Relaxed structures from a DFT study of Si on Cu's site at the 1/2⟨110⟩ edge dislocation in Cu (Fm-3m)

They can include metastable forms and reference structures, such as a clean host or a free molecule. Learned potentials proposed many of the starting structures, and made any amorphous part.

The defect in the dipole's cell (Cu743Si), relaxed in PBEsol with the first 502 atoms held:
744
Lattice="39.2928 0 0 0.0652 24.6673 2.1821 0 0 8.7284" pbc="T T T"
Cu 12.999 1.242 0.629
Cu 15.63 1.194 0.639
Cu 18.799 7.198 0.646
Cu 26.096 0.787 0.714
Cu 28.706 0.751 0.716
Cu 31.32 0.75 0.717
Cu 33.928 0.782 0.716
Cu 23.487 0.863 0.704
Cu 36.534 0.855 0.705
Cu 20.872 0.974 0.684
Cu 39.145 0.963 0.687
Cu 18.251 1.096 0.66
Cu 4.413 7.314 0.707
Cu 16.393 7.328 0.745
Cu 6.801 7.376 0.841
Cu 14.007 7.36 0.882
Cu 9.194 7.347 0.952
Cu 11.606 7.337 0.968
Cu 11.69 3.262 1.247
Cu 1.09 3.043 1.344
Cu 19.637 3.057 1.338
Cu 3.714 3.163 1.313
Cu 6.355 3.248 1.277
Cu 14.358 3.248 1.267
Cu 17.007 3.177 1.303
Cu 9.016 3.266 1.251
Cu 25.071 9.005 1.345
Cu 27.552 8.967 1.328
Cu 30.038 8.955 1.322
Cu 32.524 8.962 1.328
Cu 35.009 8.998 1.342
Cu 27.433 2.8 1.384
Cu 30.016 2.782 1.385
Cu 32.599 2.797 1.386
Cu 35.184 2.846 1.381
Cu 22.25 2.94 1.364
Cu 24.846 2.852 1.379
Cu 37.776 2.931 1.367
Cu 22.6 9.085 1.366
Cu 37.483 9.075 1.36
Cu 0.648 9.191 1.385
Cu 20.147 9.207 1.397
Cu 17.708 9.346 1.448
Cu 25.18 15.216 1.362
Cu 34.923 15.206 1.37
Cu 22.742 15.31 1.433
Cu 15.269 9.433 1.52
Cu 20.303 15.45 1.482
Cu 17.848 15.568 1.511
Cu 12.832 9.444 1.587
Cu 10.356 5.27 1.825
Cu 13.034 5.269 1.841
Cu 4.961 5.233 1.935
Cu 15.742 5.24 1.909
Cu 7.671 5.276 1.856
Cu 28.846 17.306 1.912
Cu 31.258 17.299 1.918
Cu 21.044 5.02 2.031
Cu 38.989 5.01 2.039
Cu 2.3 5.124 2.001
Cu 18.425 5.138 1.986
Cu 26.448 17.282 2.005
Cu 33.654 17.268 2.021
Cu 28.745 4.833 2.072
Cu 31.298 4.831 2.073
Cu 23.625 4.925 2.056
Cu 26.189 4.862 2.068
Cu 33.853 4.858 2.071
Cu 36.414 4.918 2.061
Cu 28.811 11.034 2.053
Cu 31.277 11.031 2.054
Cu 33.744 11.046 2.075
Cu 23.883 11.112 2.106
Cu 26.346 11.054 2.075
Cu 36.209 11.102 2.103
Cu 21.429 11.22 2.137
Cu 24.061 17.325 2.143
Cu 18.982 11.357 2.171
Cu 16.533 11.468 2.212
Cu 21.652 17.459 2.234
Cu 27.432 23.404 2.246
Cu 30.076 23.39 2.249
Cu 32.718 23.4 2.246
Cu 24.803 23.457 2.235
Cu 35.344 23.451 2.234
Cu 22.181 23.559 2.213
Cu 19.561 23.681 2.189
Cu 16.947 23.789 2.17
Cu 19.193 17.585 2.266
Cu 14.316 1.224 2.814
Cu 16.941 1.15 2.831
Cu 24.998 6.94 2.784
Cu 27.512 6.899 2.781
Cu 30.03 6.886 2.78
Cu 32.547 6.896 2.782
Cu 35.064 6.934 2.784
Cu 22.495 7.017 2.787
Cu 37.572 7.008 2.784
Cu 0.765 7.115 2.794
Cu 20.02 7.13 2.805
Cu 3.209 7.248 2.841
Cu 25.143 13.148 2.826
Cu 27.597 13.119 2.782
Cu 30.048 13.114 2.764
Cu 32.5 13.112 2.784
Cu 34.956 13.138 2.828
Cu 30.013 0.746 2.898
Cu 24.791 0.82 2.893
Cu 27.4 0.765 2.898
Cu 32.625 0.761 2.899
Cu 35.231 0.814 2.894
Cu 22.18 0.915 2.877
Cu 37.838 0.906 2.879
Cu 19.562 1.036 2.854
Cu 17.591 7.269 2.869
Cu 22.69 13.235 2.871
Cu 20.244 13.369 2.907
Cu 17.794 13.494 2.938
Cu 5.608 7.36 2.953
Cu 15.2 7.36 2.996
Cu 20.692 19.578 3.042
Cu 18.099 19.684 3.009
Cu 12.81 7.347 3.118
Cu 7.995 7.365 3.088
Cu 23.334 19.458 3.099
Cu 10.399 7.336 3.155
Cu 26.039 19.384 3.182
Cu 28.735 19.375 3.229
Cu 31.409 19.37 3.226
Cu 34.108 19.375 3.173
Cu 7.683 3.263 3.444
Cu 10.353 3.264 3.428
Cu 13.026 3.259 3.437
Cu 20.946 2.996 3.534
Cu 39.077 2.984 3.539
Cu 2.4 3.104 3.512
Cu 18.324 3.12 3.504
Cu 5.032 3.214 3.477
Cu 15.685 3.222 3.467
Cu 23.833 9.04 3.537
Cu 26.311 8.982 3.518
Cu 28.795 8.958 3.506
Cu 31.281 8.956 3.506
Cu 33.767 8.975 3.517
Cu 36.248 9.031 3.533
Cu 26.4 15.2 3.506
Cu 28.835 15.202 3.456
Cu 31.267 15.197 3.458
Cu 33.703 15.189 3.514
Cu 26.14 2.821 3.565
Cu 28.725 2.787 3.567
Cu 31.308 2.786 3.568
Cu 33.891 2.817 3.567
Cu 23.549 2.892 3.555
Cu 36.479 2.884 3.558
Cu 21.371 9.142 3.562
Cu 38.715 9.129 3.553
Cu 18.926 9.278 3.602
Cu 36.143 15.245 3.589
Cu 23.96 15.253 3.582
Cu 21.523 15.38 3.643
Cu 14.05 9.445 3.74
Cu 16.489 9.4 3.664
Cu 19.077 15.513 3.68
Cu 16.613 15.611 3.704
Cu 22.108 21.536 3.732
Cu 19.487 21.659 3.703
Cu 16.885 21.76 3.683
Cu 24.745 21.429 3.769
Cu 27.402 21.386 3.801
Cu 30.075 21.38 3.811
Cu 32.746 21.379 3.798
Cu 35.399 21.422 3.766
Cu 9.018 5.274 4.016
Cu 11.693 5.269 4.009
Cu 17.093 5.196 4.133
Cu 6.315 5.265 4.074
Cu 14.385 5.262 4.051
Cu 27.644 17.294 4.13
Cu 30.053 17.308 4.084
Cu 32.459 17.282 4.141
Cu 24.909 4.889 4.246
Cu 35.132 4.884 4.25
Cu 22.338 4.968 4.228
Cu 37.699 4.961 4.234
Cu 0.993 5.065 4.204
Cu 19.741 5.077 4.194
Cu 3.622 5.183 4.154
Cu 27.579 11.041 4.244
Cu 30.044 11.031 4.232
Cu 32.511 11.035 4.245
Cu 27.468 4.844 4.253
Cu 30.021 4.828 4.255
Cu 32.575 4.841 4.255
Cu 25.114 11.077 4.273
Cu 34.978 11.068 4.271
Cu 37.438 11.149 4.3
Cu 22.654 11.16 4.304
Cu 20.205 11.288 4.336
Cu 25.255 17.287 4.257
Cu 34.846 17.277 4.274
Cu 15.642 23.831 4.346
Cu 17.758 11.419 4.373
Cu 15.305 11.501 4.418
Cu 22.862 17.388 4.38
Cu 20.428 17.526 4.438
Cu 26.115 23.425 4.424
Cu 28.753 23.394 4.43
Cu 31.399 23.391 4.43
Cu 34.033 23.419 4.424
Cu 23.492 23.503 4.407
Cu 36.653 23.495 4.406
Cu 20.87 23.62 4.383
Cu 18.253 23.739 4.361
Cu 17.949 17.636 4.453
Cu 20.872 0.974 5.048
Cu 18.251 1.096 5.024
Cu 12.999 1.242 4.993
Cu 15.63 1.194 5.003
Cu 26.254 6.915 4.964
Cu 28.771 6.889 4.962
Cu 31.288 6.888 4.963
Cu 33.806 6.911 4.966
Cu 23.744 6.974 4.967
Cu 36.32 6.966 4.966
Cu 21.253 7.069 4.975
Cu 38.819 7.058 4.969
Cu 1.993 7.179 4.992
Cu 18.799 7.198 5.011
Cu 26.37 13.128 4.984
Cu 28.823 13.116 4.951
Cu 31.274 13.112 4.952
Cu 33.728 13.119 4.987
Cu 23.916 13.183 5.031
Cu 36.183 13.174 5.033
Cu 26.096 0.787 5.079
Cu 28.706 0.751 5.08
Cu 31.32 0.75 5.081
Cu 33.928 0.782 5.08
Cu 23.487 0.863 5.068
Cu 36.534 0.855 5.07
Cu 39.145 0.963 5.051
Cu 4.413 7.314 5.071
Cu 16.393 7.328 5.109
Cu 21.467 13.3 5.072
Cu 19.02 13.436 5.105
Cu 16.565 13.54 5.136
Cu 6.801 7.376 5.206
Cu 14.007 7.36 5.246
Cu 22.005 19.517 5.248
Cu 19.391 19.634 5.205
Cu 16.812 19.727 5.182
Cu 9.194 7.347 5.316
Cu 11.606 7.337 5.332
Cu 24.681 19.411 5.322
Cu 35.464 19.403 5.313
Cu 27.392 19.376 5.395
Cu 30.071 19.374 5.415
Cu 32.754 19.367 5.389
Cu 6.355 3.248 5.641
Cu 14.358 3.248 5.632
Cu 9.016 3.266 5.615
Cu 11.69 3.262 5.612
Cu 30.051 15.202 5.632
Cu 27.433 2.8 5.749
Cu 35.184 2.846 5.746
Cu 22.25 2.94 5.728
Cu 24.846 2.852 5.743
Cu 37.776 2.931 5.731
Cu 1.09 3.043 5.708
Cu 19.637 3.057 5.702
Cu 3.714 3.163 5.677
Cu 17.007 3.177 5.668
Cu 25.071 9.005 5.709
Cu 27.552 8.967 5.693
Cu 30.038 8.955 5.686
Cu 32.524 8.962 5.692
Cu 35.009 8.998 5.707
Cu 22.6 9.085 5.73
Cu 37.483 9.075 5.724
Cu 25.18 15.216 5.727
Cu 27.619 15.199 5.657
Cu 32.484 15.189 5.662
Cu 34.923 15.206 5.734
Cu 30.016 2.782 5.75
Cu 32.599 2.797 5.75
Cu 0.648 9.191 5.75
Cu 20.147 9.207 5.761
Cu 17.708 9.346 5.812
Cu 22.742 15.31 5.798
Cu 20.303 15.45 5.846
Cu 15.269 9.433 5.884
Cu 17.848 15.568 5.875
Cu 23.424 21.477 5.933
Cu 20.795 21.598 5.898
Cu 18.184 21.713 5.874
Cu 12.832 9.444 5.951
Cu 26.071 21.399 5.969
Cu 28.737 21.382 5.991
Cu 31.411 21.378 5.99
Cu 34.075 21.391 5.966
Cu 7.671 5.276 6.22
Cu 10.356 5.27 6.189
Cu 13.034 5.268 6.205
Cu 18.425 5.138 6.35
Cu 4.961 5.233 6.299
Cu 15.742 5.24 6.273
Cu 28.846 17.306 6.276
Cu 31.258 17.299 6.282
Cu 28.745 4.833 6.436
Cu 31.298 4.831 6.437
Cu 23.625 4.925 6.421
Cu 26.189 4.862 6.432
Cu 33.853 4.858 6.435
Cu 36.414 4.918 6.425
Cu 21.044 5.02 6.395
Cu 38.989 5.01 6.403
Cu 2.3 5.124 6.365
Cu 28.811 11.034 6.417
Cu 31.277 11.031 6.418
Cu 33.744 11.046 6.439
Cu 26.346 11.054 6.439
Cu 26.448 17.282 6.369
Cu 33.654 17.268 6.385
Cu 23.883 11.112 6.471
Cu 36.209 11.102 6.468
Cu 21.429 11.22 6.501
Cu 18.982 11.357 6.535
Cu 24.061 17.325 6.507
Cu 16.947 23.789 6.534
Cu 16.533 11.468 6.577
Cu 21.652 17.459 6.599
Cu 19.193 17.585 6.631
Cu 27.432 23.404 6.61
Cu 30.076 23.39 6.613
Cu 32.718 23.4 6.61
Cu 24.803 23.457 6.599
Cu 35.344 23.451 6.598
Cu 22.181 23.559 6.577
Cu 19.561 23.681 6.553
Cu 24.998 6.94 7.148
Cu 27.512 6.899 7.145
Cu 30.03 6.886 7.144
Cu 32.547 6.896 7.146
Cu 35.064 6.934 7.148
Cu 37.572 7.008 7.148
Cu 27.597 13.119 7.146
Cu 30.049 13.114 7.128
Cu 32.5 13.112 7.148
Cu 22.18 0.915 7.241
Cu 37.838 0.906 7.243
Cu 19.562 1.036 7.218
Cu 14.316 1.224 7.178
Cu 16.941 1.15 7.195
Cu 22.495 7.017 7.151
Cu 0.765 7.115 7.157
Cu 20.02 7.13 7.168
Cu 3.209 7.248 7.204
Cu 17.591 7.269 7.233
Cu 25.143 13.148 7.19
Cu 34.956 13.138 7.192
Cu 22.69 13.235 7.235
Cu 30.013 0.746 7.262
Cu 24.791 0.82 7.256
Cu 27.4 0.765 7.262
Cu 32.625 0.761 7.263
Cu 35.231 0.814 7.258
Cu 5.608 7.36 7.316
Cu 20.244 13.369 7.271
Cu 17.794 13.494 7.303
Cu 15.2 7.36 7.36
Cu 20.692 19.578 7.406
Cu 18.099 19.684 7.374
Cu 10.399 7.336 7.519
Cu 12.809 7.347 7.482
Cu 7.995 7.365 7.452
Cu 26.039 19.384 7.546
Cu 34.108 19.375 7.537
Cu 23.334 19.458 7.463
Cu 28.735 19.375 7.593
Cu 31.409 19.37 7.59
Cu 5.032 3.214 7.841
Cu 15.685 3.222 7.83
Cu 7.683 3.263 7.808
Cu 10.353 3.264 7.792
Cu 13.026 3.259 7.801
Cu 28.835 15.202 7.82
Cu 31.267 15.197 7.823
Cu 26.14 2.821 7.929
Cu 28.725 2.787 7.931
Cu 31.308 2.786 7.932
Cu 33.891 2.817 7.931
Cu 23.549 2.892 7.919
Cu 36.479 2.884 7.921
Cu 20.946 2.996 7.898
Cu 39.077 2.984 7.902
Cu 2.4 3.104 7.875
Cu 18.324 3.12 7.868
Cu 23.833 9.04 7.901
Cu 26.311 8.982 7.882
Cu 28.795 8.958 7.869
Cu 31.281 8.956 7.869
Cu 33.767 8.975 7.881
Cu 36.248 9.031 7.896
Cu 21.371 9.142 7.926
Cu 38.715 9.129 7.917
Cu 26.4 15.2 7.871
Cu 33.703 15.189 7.878
Cu 23.96 15.253 7.947
Cu 18.926 9.278 7.965
Cu 16.489 9.4 8.028
Cu 36.143 15.245 7.954
Cu 21.523 15.379 8.007
Cu 19.077 15.513 8.045
Cu 16.885 21.76 8.048
Cu 14.05 9.445 8.104
Cu 16.613 15.611 8.069
Cu 24.745 21.429 8.134
Cu 35.399 21.422 8.13
Cu 22.108 21.536 8.097
Cu 19.487 21.659 8.067
Cu 27.402 21.386 8.165
Cu 30.075 21.38 8.176
Cu 32.746 21.379 8.162
Cu 6.315 5.265 8.438
Cu 9.018 5.274 8.38
Cu 11.693 5.269 8.373
Cu 14.385 5.262 8.414
Cu 30.053 17.308 8.448
Cu 3.622 5.183 8.518
Cu 17.093 5.196 8.497
Cu 27.644 17.294 8.494
Cu 32.459 17.282 8.506
Cu 27.468 4.844 8.616
Cu 30.021 4.828 8.618
Cu 32.575 4.841 8.619
Cu 24.909 4.889 8.609
Cu 35.132 4.884 8.613
Cu 22.338 4.968 8.592
Cu 37.699 4.961 8.597
Cu 0.993 5.065 8.568
Cu 19.741 5.077 8.558
Cu 27.579 11.041 8.608
Cu 30.044 11.031 8.596
Cu 32.511 11.035 8.608
Cu 25.114 11.077 8.637
Cu 34.978 11.068 8.635
Cu 25.255 17.287 8.622
Cu 34.846 17.277 8.638
Cu 37.438 11.149 8.663
Cu 22.654 11.16 8.668
Cu 20.205 11.288 8.699
Cu 17.758 11.419 8.737
Cu 22.862 17.388 8.744
Cu 20.87 23.62 8.748
Cu 18.253 23.739 8.725
Cu 15.642 23.831 8.711
Cu 15.305 11.501 8.782
Cu 20.428 17.526 8.803
Cu 17.949 17.636 8.818
Cu 26.115 23.425 8.789
Cu 28.753 23.394 8.795
Cu 31.399 23.391 8.795
Cu 34.033 23.419 8.789
Cu 23.492 23.503 8.771
Cu 36.653 23.495 8.771
Cu 26.254 6.915 9.328
Cu 28.771 6.889 9.326
Cu 31.288 6.888 9.327
Cu 33.806 6.911 9.329
Cu 23.744 6.974 9.331
Cu 36.32 6.966 9.33
Cu 21.253 7.069 9.338
Cu 38.819 7.058 9.332
Cu 26.37 13.128 9.349
Cu 28.823 13.116 9.315
Cu 31.274 13.112 9.317
Cu 1.993 7.179 9.356
Cu 33.728 13.119 9.352
Cu 23.916 13.183 9.396
Cu 36.183 13.174 9.398
Cu 21.467 13.3 9.436
Cu 19.02 13.436 9.47
Cu 16.565 13.54 9.501
Cu 16.812 19.727 9.546
Cu 22.005 19.517 9.613
Cu 19.391 19.634 9.57
Cu 24.681 19.411 9.687
Cu 35.464 19.403 9.677
Cu 27.392 19.376 9.76
Cu 30.071 19.374 9.78
Cu 32.754 19.367 9.753
Cu 27.619 15.199 10.022
Cu 30.051 15.202 9.997
Cu 32.484 15.189 10.027
Cu 18.184 21.713 10.239
Cu 26.071 21.399 10.334
Cu 34.075 21.391 10.331
Cu 23.424 21.477 10.297
Cu 20.795 21.598 10.263
Cu 28.737 21.382 10.356
Cu 31.411 21.378 10.355
Cu 5.09 1.185 0.643
Cu 7.713 1.241 0.63
Cu 10.353 1.254 0.627
Cu 2.47 1.083 0.665
Cu 3.089 9.328 1.431
Cu 37.361 15.303 1.44
Cu 5.527 9.432 1.499
Cu 0.507 15.44 1.486
Cu 2.962 15.56 1.518
Cu 5.436 15.642 1.532
Cu 15.376 15.644 1.532
Cu 7.922 15.681 1.546
Cu 12.894 15.68 1.547
Cu 10.399 9.441 1.607
Cu 7.966 9.455 1.572
Cu 10.409 15.69 1.558
Cu 38.664 11.208 2.132
Cu 1.818 11.341 2.165
Cu 4.266 11.458 2.204
Cu 6.72 11.522 2.249
Cu 36.041 17.32 2.158
Cu 38.456 17.452 2.243
Cu 37.962 23.55 2.213
Cu 1.288 23.67 2.191
Cu 3.9 23.782 2.171
Cu 6.506 23.856 2.16
Cu 9.114 23.895 2.158
Cu 11.726 23.895 2.159
Cu 14.339 23.863 2.161
Cu 9.175 11.53 2.287
Cu 11.625 11.528 2.291
Cu 14.078 11.518 2.259
Cu 1.626 17.576 2.271
Cu 4.126 17.67 2.275
Cu 6.637 17.73 2.278
Cu 14.189 17.732 2.276
Cu 16.7 17.678 2.273
Cu 9.152 17.756 2.279
Cu 11.673 17.756 2.279
Cu 3.78 1.139 2.835
Cu 6.399 1.221 2.817
Cu 9.03 1.252 2.809
Cu 11.677 1.251 2.809
Cu 1.161 1.023 2.858
Cu 37.408 13.226 2.871
Cu 0.56 13.357 2.907
Cu 3.01 13.484 2.938
Cu 5.469 13.568 2.966
Cu 7.937 13.604 2.994
Cu 10.403 13.613 3.008
Cu 12.869 13.604 2.997
Cu 15.334 13.572 2.97
Cu 0.147 19.568 3.041
Cu 2.735 19.674 3.005
Cu 5.304 19.753 2.994
Cu 7.866 19.801 2.988
Cu 10.421 19.816 2.982
Cu 12.973 19.803 2.989
Cu 15.53 19.761 2.993
Cu 36.806 19.451 3.092
Cu 1.87 9.259 3.587
Cu 4.308 9.389 3.644
Cu 38.579 15.371 3.648
Cu 6.747 9.452 3.719
Cu 1.73 15.503 3.684
Cu 4.198 15.605 3.707
Cu 6.678 15.653 3.713
Cu 9.164 15.688 3.736
Cu 11.653 15.686 3.735
Cu 14.136 15.666 3.723
Cu 38.032 21.528 3.732
Cu 1.357 21.648 3.704
Cu 3.956 21.754 3.681
Cu 6.545 21.82 3.674
Cu 14.296 21.828 3.675
Cu 9.129 21.86 3.669
Cu 11.711 21.859 3.673
Cu 9.183 9.448 3.779
Cu 11.615 9.441 3.786
Cu 0.596 11.274 4.33
Cu 5.204 23.823 4.347
Cu 7.808 23.88 4.341
Cu 10.419 23.898 4.341
Cu 13.033 23.883 4.342
Cu 3.042 11.407 4.365
Cu 5.493 11.499 4.409
Cu 37.243 17.383 4.392
Cu 0.39 17.517 4.444
Cu 39.272 23.609 4.384
Cu 2.596 23.728 4.363
Cu 7.948 11.531 4.453
Cu 10.399 11.531 4.476
Cu 12.851 11.526 4.461
Cu 2.872 17.627 4.455
Cu 5.381 17.703 4.463
Cu 7.892 17.746 4.465
Cu 12.93 17.747 4.459
Cu 15.445 17.709 4.457
Cu 10.413 17.758 4.46
Cu 2.47 1.082 5.029
Cu 5.089 1.186 5.007
Cu 7.713 1.242 4.994
Cu 10.353 1.254 4.991
Cu 38.631 13.289 5.072
Cu 1.784 13.425 5.104
Cu 4.24 13.535 5.135
Cu 6.703 13.593 5.166
Cu 9.168 13.615 5.187
Cu 11.636 13.611 5.187
Cu 14.102 13.593 5.167
Cu 38.129 19.509 5.245
Cu 1.443 19.624 5.205
Cu 4.007 19.728 5.174
Cu 6.586 19.778 5.172
Cu 9.156 19.823 5.16
Cu 11.697 19.813 5.169
Cu 14.251 19.786 5.172
Cu 3.089 9.329 5.795
Cu 37.361 15.303 5.803
Cu 5.527 9.431 5.862
Cu 7.966 9.454 5.936
Cu 0.508 15.44 5.851
Cu 2.963 15.56 5.878
Cu 5.439 15.646 5.901
Cu 15.375 15.644 5.896
Cu 7.918 15.685 5.915
Cu 10.407 15.69 5.918
Cu 12.893 15.68 5.913
Cu 36.717 21.47 5.93
Cu 39.343 21.589 5.899
Cu 2.656 21.707 5.877
Cu 5.252 21.792 5.858
Cu 7.835 21.845 5.853
Cu 13.004 21.848 5.856
Cu 15.59 21.799 5.86
Cu 10.421 21.865 5.856
Cu 10.399 9.443 5.971
Cu 38.665 11.208 6.496
Cu 1.818 11.341 6.529
Cu 36.042 17.32 6.522
Cu 3.901 23.78 6.536
Cu 6.506 23.861 6.524
Cu 9.112 23.894 6.522
Cu 11.727 23.895 6.524
Cu 14.338 23.862 6.525
Cu 4.267 11.46 6.568
Cu 6.721 11.518 6.614
Cu 14.078 11.519 6.624
Cu 38.458 17.452 6.607
Cu 1.631 17.576 6.636
Cu 4.131 17.671 6.641
Si 6.637 17.731 6.64
Cu 14.187 17.732 6.64
Cu 16.699 17.678 6.637
Cu 9.148 17.755 6.643
Cu 11.669 17.756 6.643
Cu 37.963 23.55 6.577
Cu 1.287 23.671 6.556
Cu 9.174 11.532 6.651
Cu 11.625 11.528 6.655
Cu 1.161 1.023 7.222
Cu 3.78 1.139 7.199
Cu 6.399 1.22 7.181
Cu 9.031 1.252 7.173
Cu 11.677 1.251 7.173
Cu 37.408 13.226 7.235
Cu 0.561 13.358 7.271
Cu 3.009 13.482 7.301
Cu 5.47 13.57 7.331
Cu 15.334 13.572 7.334
Cu 7.861 19.794 7.347
Cu 7.935 13.608 7.359
Cu 10.404 13.61 7.371
Cu 12.869 13.605 7.361
Cu 0.148 19.568 7.404
Cu 2.738 19.675 7.375
Cu 5.309 19.752 7.354
Cu 10.418 19.815 7.351
Cu 12.972 19.803 7.352
Cu 15.529 19.761 7.358
Cu 36.807 19.451 7.457
Cu 1.871 9.259 7.952
Cu 4.308 9.389 8.008
Cu 38.578 15.372 8.012
Cu 1.73 15.504 8.049
Cu 3.959 21.749 8.047
Cu 6.545 21.824 8.035
Cu 14.296 21.828 8.039
Cu 9.126 21.854 8.034
Cu 11.712 21.858 8.038
Cu 9.183 9.448 8.143
Cu 6.747 9.451 8.084
Cu 4.186 15.595 8.079
Cu 6.678 15.673 8.084
Cu 9.176 15.676 8.107
Cu 11.653 15.687 8.099
Cu 14.137 15.666 8.087
Cu 38.032 21.528 8.096
Cu 1.356 21.648 8.069
Cu 11.615 9.441 8.15
Cu 0.596 11.274 8.694
Cu 3.042 11.406 8.73
Cu 39.272 23.61 8.748
Cu 2.596 23.727 8.727
Cu 5.204 23.824 8.71
Cu 7.809 23.88 8.704
Cu 10.418 23.897 8.705
Cu 13.033 23.883 8.706
Cu 5.493 11.499 8.772
Cu 7.947 11.531 8.816
Cu 10.399 11.53 8.84
Cu 12.851 11.526 8.825
Cu 37.243 17.383 8.755
Cu 0.39 17.518 8.809
Cu 2.873 17.628 8.822
Cu 5.383 17.707 8.817
Cu 7.893 17.748 8.818
Cu 12.931 17.748 8.824
Cu 15.445 17.709 8.82
Cu 10.413 17.759 8.827
Cu 38.631 13.289 9.436
Cu 1.785 13.424 9.469
Cu 4.239 13.531 9.501
Cu 6.703 13.597 9.527
Cu 14.102 13.593 9.531
Cu 4.024 19.718 9.544
Cu 6.587 19.796 9.547
Cu 9.142 19.812 9.531
Cu 11.698 19.814 9.533
Cu 14.25 19.786 9.536
Cu 9.169 13.609 9.553
Cu 11.635 13.611 9.552
Cu 38.131 19.509 9.609
Cu 1.443 19.625 9.57
Cu 2.658 21.703 10.238
Cu 5.25 21.794 10.224
Cu 7.839 21.848 10.218
Cu 13.004 21.848 10.22
Cu 15.59 21.799 10.224
Cu 10.42 21.862 10.218
Cu 36.717 21.47 10.295
Cu 39.342 21.59 10.264
